Relaxed surfaces of HoRh2P2 (P4/nmm)

Miller indices refer to the conventional cell with roughly a = 4.1 Å, c = 9.6 Å. A slab's termination, or an adsorbate's site, needn't be the most stable one. Unless it was free, the lattice is the bulk crystal's, which may come from another functional.

A (112) slab (10 Ho, 20 P and 20 Rh atoms), relaxed in r2SCAN:
50
Lattice="5.783 0 0 0 11.0505 0 0 0 26.5401" pbc="T T F"
P 3.709 2.567 7.463
P 1.575 2.794 7.972
P 0.044 9.874 7.994
Rh 5.424 4.008 8.137
Ho 2.735 5.358 8.429
Ho 2.961 10.875 8.429
Rh 1.348 8.07 8.628
Rh 4.425 8.105 8.63
Rh 0.146 1.042 8.71
P 5.715 6.155 8.917
Rh 3.051 2.783 9.901
P 2.901 8.389 10.283
P 4.468 1.059 10.543
P 1.543 1.119 10.59
Ho 0.14 3.67 10.768
Rh 1.481 6.518 10.918
Rh 4.36 6.483 10.905
Ho 0.047 9.401 10.922
P 2.932 4.618 11.328
Rh 2.957 10.458 11.396
Rh 0.074 1.118 12.443
P 0.05 6.883 12.784
Ho 2.959 2.109 13.111
Rh 1.524 4.99 13.244
Rh 4.382 4.99 13.244
P 1.527 10.515 13.244
P 4.389 10.515 13.244
Ho 2.959 7.872 13.376
P 0.05 3.097 13.704
Rh 0.074 8.862 14.044
Rh 2.957 10.573 15.091
P 2.932 5.362 15.159
Ho 0.047 0.579 15.565
Rh 1.481 3.462 15.57
Rh 4.36 3.497 15.583
Ho 0.14 6.31 15.719
P 1.543 8.861 15.897
P 4.468 8.922 15.944
P 2.901 1.591 16.205
Rh 3.051 7.197 16.587
P 5.715 3.826 17.571
Rh 0.146 8.938 17.777
Rh 1.348 1.911 17.859
Rh 4.425 1.876 17.857
Ho 2.735 4.622 18.058
Ho 2.961 10.156 18.058
Rh 5.424 5.972 18.351
P 0.044 0.107 18.493
P 1.575 7.187 18.515
P 3.709 7.413 19.024

A (100) slab (6 Ho, 12 P and 12 Rh atoms), relaxed in r2SCAN:
30
Lattice="4.0892 0 0 0 9.4166 0 0 0 25.5629" pbc="T T F"
P 3.067 4.902 7.26
Rh 1.022 3.687 7.48
P 1.022 1.137 7.753
Ho 1.022 7.006 7.841
Rh 3.067 0.128 8.046
P 1.022 4.617 9.518
Rh 3.067 5.737 9.575
Ho 3.067 2.489 9.673
P 3.067 8.087 9.825
Rh 1.022 9.394 9.888
Rh 1.022 3.673 11.697
P 3.067 4.79 11.717
P 1.022 1.344 11.78
Ho 1.022 6.92 11.794
Rh 3.067 9.365 11.82
Rh 1.022 0.051 13.743
Ho 3.067 2.497 13.769
P 1.022 4.627 13.846
P 3.067 8.072 13.782
Rh 3.067 5.744 13.866
Rh 3.067 0.023 15.675
P 1.022 1.33 15.738
Ho 1.022 6.928 15.89
Rh 1.022 3.679 15.988
P 3.067 4.799 16.045
Rh 1.022 9.289 17.517
Ho 3.067 2.411 17.722
P 3.067 8.28 17.81
Rh 3.067 5.73 18.083
P 1.022 4.515 18.303

A (111) slab (8 Ho, 16 P and 16 Rh atoms), relaxed in r2SCAN:
40
Lattice="5.783 0 0 2.8915 9.8505 0 0 0 26.3964" pbc="T T F"
P 1.468 3.621 7.742
P 8.615 9.758 8.25
Ho 2.862 0.993 8.485
Rh 5.717 2.14 8.55
Rh 2.965 4.479 9.254
Rh 7.275 8.214 9.301
Rh 4.259 8.262 9.3
Ho 5.819 5.468 9.753
P 1.46 2.912 10.17
P 4.338 2.894 10.186
P 2.924 6.543 10.158
P 5.783 8.988 10.863
Ho 5.765 0.233 11.246
Rh 2.876 1.465 11.383
Rh 4.346 7.336 11.919
Rh 7.224 7.291 11.901
Rh 5.794 3.346 11.966
Ho 2.893 4.471 12.464
P 5.789 5.566 12.756
P 1.45 1.943 13.212
P 4.333 1.967 13.184
P 2.886 8.194 13.64
Ho 5.781 9.289 13.932
Rh 5.772 0.563 14.43
Rh 4.328 6.424 14.478
Rh 7.233 6.468 14.495
Rh 2.907 2.444 15.013
Ho 5.801 3.676 15.15
P 2.891 4.772 15.534
P 1.445 1.015 16.21
P 4.323 0.997 16.227
P 5.751 7.216 16.238
Ho 2.855 8.292 16.643
Rh 4.416 5.498 17.097
Rh 7.182 5.546 17.095
Rh 5.71 9.281 17.143
Rh 5.849 1.769 17.847
Ho 2.921 2.917 17.911
P 5.842 4.002 18.146
P 4.315 0.288 18.654

A (101) slab (6 Ho, 12 P and 12 Rh atoms), relaxed in r2SCAN:
30
Lattice="4.0892 0 0 0 10.2661 0 0 0 26.5288" pbc="T T F"
Ho 1.022 1.88 8.015
P 3.067 3.955 8.16
Rh 1.022 4.972 8.855
Rh 1.022 9.15 8.996
P 3.067 10.22 9.137
Rh 3.067 2.256 9.976
P 1.022 7.023 10.005
P 1.022 3.306 10.379
Rh 3.067 8.178 10.585
Ho 3.067 5.177 11.269
Ho 1.022 0.257 11.461
P 3.067 2.271 12.296
Rh 1.022 7.369 12.347
Rh 1.022 3.281 12.731
P 3.067 8.603 12.879
P 1.022 5.414 13.65
Rh 3.067 0.47 13.798
P 1.022 1.48 14.232
Rh 3.067 6.648 14.182
Ho 3.067 3.494 15.067
Ho 1.022 8.84 15.26
Rh 1.022 5.839 15.944
P 3.067 0.445 16.15
P 3.067 6.994 16.524
Rh 1.022 1.495 16.553
P 1.022 3.797 17.391
Rh 3.067 4.867 17.533
Rh 3.067 9.045 17.673
P 1.022 10.062 18.369
Ho 3.067 1.871 18.513
